Relaxed structures from a DFT study of As on Ga's site in Ga2O3 (C2/m)

They can include metastable forms and reference structures, such as a clean host or a free molecule. Learned potentials proposed many of the starting structures, and made any amorphous part.

A periodic cell (AsGa67O102), relaxed in r2SCAN:
170
Lattice="-3.3555 -4.5596 -11.2827 -1.3864 -12.1589 5.6413 -10.8701 6.0794 -5.6413" pbc="T T T"
Ga -13.518 1.515 -15.254
O -13.046 -4.563 -13.499
O -13.051 -1.521 -13.489
O -13.035 1.524 -13.484
Ga -10.185 -3.046 -12.947
Ga -10.189 -0.011 -12.948
O -9.189 -4.562 -12.653
O -9.195 -1.527 -12.655
Ga -13.411 -6.081 -12.346
Ga -13.407 -3.044 -12.338
Ga -13.399 0.001 -12.329
O -11.524 -6.082 -11.659
O -5.392 -4.562 -11.635
O -11.523 -3.042 -11.645
O -11.522 -0.007 -11.638
O -13.584 -7.608 -10.943
O -7.444 -6.081 -10.929
O -13.587 -4.557 -10.942
O -7.452 -3.053 -10.918
O -13.581 -1.521 -10.93
Ga -11.702 -10.657 -10.26
Ga -11.712 -7.603 -10.255
Ga -11.706 -4.547 -10.26
Ga -5.556 -6.082 -10.225
Ga -5.556 -3.046 -10.233
Ga -11.698 -1.518 -10.233
Ga -11.702 1.514 -10.225
O -9.801 -7.601 -9.93
O -3.647 -6.081 -9.904
O -9.796 -4.554 -9.913
O -9.789 -1.527 -9.901
O -9.809 1.499 -9.893
Ga -8.813 -9.126 -9.682
Ga -8.815 -6.075 -9.685
Ga -8.79 -3.042 -9.615
Ga -8.794 -0.007 -9.616
O -12.047 -12.166 -9.079
O -12.086 -9.142 -9.123
O -5.912 -7.597 -9.058
O -12.089 -6.061 -9.125
O -5.918 -4.565 -9.075
O -12.055 -3.038 -9.082
O -5.905 -1.532 -9.073
O -12.063 -0.004 -9.072
O -12.028 3.049 -9.076
O -8.367 -9.098 -7.879
O -8.369 -6.101 -7.882
O -8.337 -12.153 -7.832
O -8.336 -3.045 -7.839
O -8.318 0.003 -7.846
Ga -11.658 -6.038 -7.351
Ga -5.448 -13.68 -7.305
Ga -5.438 -10.646 -7.307
Ga -11.658 -9.161 -7.349
Ga -5.403 -7.597 -7.287
Ga -5.434 -4.553 -7.307
Ga -11.584 -3.029 -7.309
Ga -5.44 -1.52 -7.303
Ga -11.583 0.002 -7.303
Ga -11.575 3.037 -7.299
O -10.702 -7.599 -7.2
O -4.445 -12.166 -7.032
O -10.6 -10.634 -7.027
O -4.432 -9.134 -7.033
O -4.426 -6.063 -7.029
O -10.602 -4.563 -7.033
O -4.44 -3.035 -7.023
O -10.586 -1.515 -7.019
O -10.587 1.517 -7.011
O -10.585 4.558 -7.024
As -8.768 -7.599 -6.776
Ga -8.67 -13.69 -6.676
Ga -2.545 -3.039 -6.679
Ga -8.673 -1.507 -6.685
Ga -8.673 1.519 -6.68
Ga -8.692 -10.682 -6.626
Ga -8.694 -4.516 -6.632
O -6.776 -13.688 -5.995
O -6.771 -10.661 -6.014
O -12.918 -9.125 -5.991
O -12.92 -6.07 -5.994
O -6.771 -4.538 -6.02
O -6.776 -1.511 -6.003
O -6.775 1.521 -5.995
O -6.673 -7.599 -5.944
O -8.838 -12.213 -5.27
O -2.707 -4.557 -5.28
O -8.839 -2.984 -5.28
O -2.697 -1.517 -5.28
O -8.836 0.011 -5.285
O -8.837 3.036 -5.278
O -8.816 -9.375 -5.165
O -8.819 -5.821 -5.17
Ga -6.931 -12.171 -4.587
Ga -6.945 -9.131 -4.587
Ga -13.057 -7.598 -4.596
Ga -6.948 -6.07 -4.592
Ga -6.932 -3.028 -4.598
Ga -6.941 0.004 -4.597
Ga -6.947 3.036 -4.593
O -5.031 -15.207 -4.259
O -5.018 -12.174 -4.271
O -5.029 -9.13 -4.252
O -11.12 -7.599 -4.334
O -5.032 -6.073 -4.254
O -11.198 -4.536 -4.258
O -5.019 -3.025 -4.275
O -11.177 -1.509 -4.267
O -5.031 0.006 -4.258
O -11.168 1.523 -4.265
Ga -4.032 -13.691 -3.976
Ga -4.038 -10.648 -3.977
Ga -10.184 -9.148 -3.959
Ga -4.05 -7.601 -3.986
Ga -10.187 -6.049 -3.965
Ga -4.047 -4.554 -3.978
Ga -10.182 -3.03 -3.985
Ga -4.031 -1.509 -3.978
Ga -10.174 0.003 -3.984
Ga -10.17 3.038 -3.975
O -7.234 -10.67 -3.417
O -7.327 -7.599 -3.437
O -7.233 -4.528 -3.429
O -7.289 -1.511 -3.443
O -7.297 1.518 -3.435
O -3.556 -13.682 -2.203
O -3.57 -10.645 -2.2
O -9.722 -9.122 -2.189
O -3.577 -7.599 -2.209
O -9.722 -6.083 -2.197
O -3.568 -4.554 -2.206
O -9.702 -3.044 -2.217
O -3.56 -1.513 -2.206
O -3.569 1.52 -2.2
Ga -6.836 -7.596 -1.671
Ga -6.815 -4.549 -1.659
Ga -6.829 -1.519 -1.673
Ga -6.813 -10.643 -1.646
O -5.829 -12.168 -1.355
O -5.838 -9.111 -1.366
O -5.837 -6.079 -1.367
O -11.972 -4.559 -1.376
O -5.825 -3.027 -1.362
Ga -3.93 -9.115 -1.05
Ga -3.925 -6.081 -1.056
Ga -10.06 -4.56 -1.055
Ga -3.915 -3.035 -1.058
Ga -3.931 -12.163 -1.038
Ga -10.066 -7.602 -1.042
Ga -3.922 0.001 -1.047
O -2.047 -9.109 -0.359
O -8.17 -7.603 -0.361
O -2.046 -6.074 -0.355
O -8.167 -4.563 -0.373
O -2.038 -3.038 -0.349
O -10.232 -6.093 0.349
O -4.099 -10.633 0.363
O -4.1 -7.591 0.362
O -4.094 -4.552 0.351
Ga -2.216 -7.591 1.049
Ga -2.222 -10.626 1.055
Ga -2.207 -4.555 1.057
O -6.424 -9.116 1.384
O -6.438 -6.088 1.374
Ga -5.431 -10.632 1.669
Ga -5.429 -7.598 1.671
O -2.544 -12.163 2.204
O -2.583 -9.107 2.21
O -2.574 -6.071 2.208
Ga -2.092 -12.159 3.982
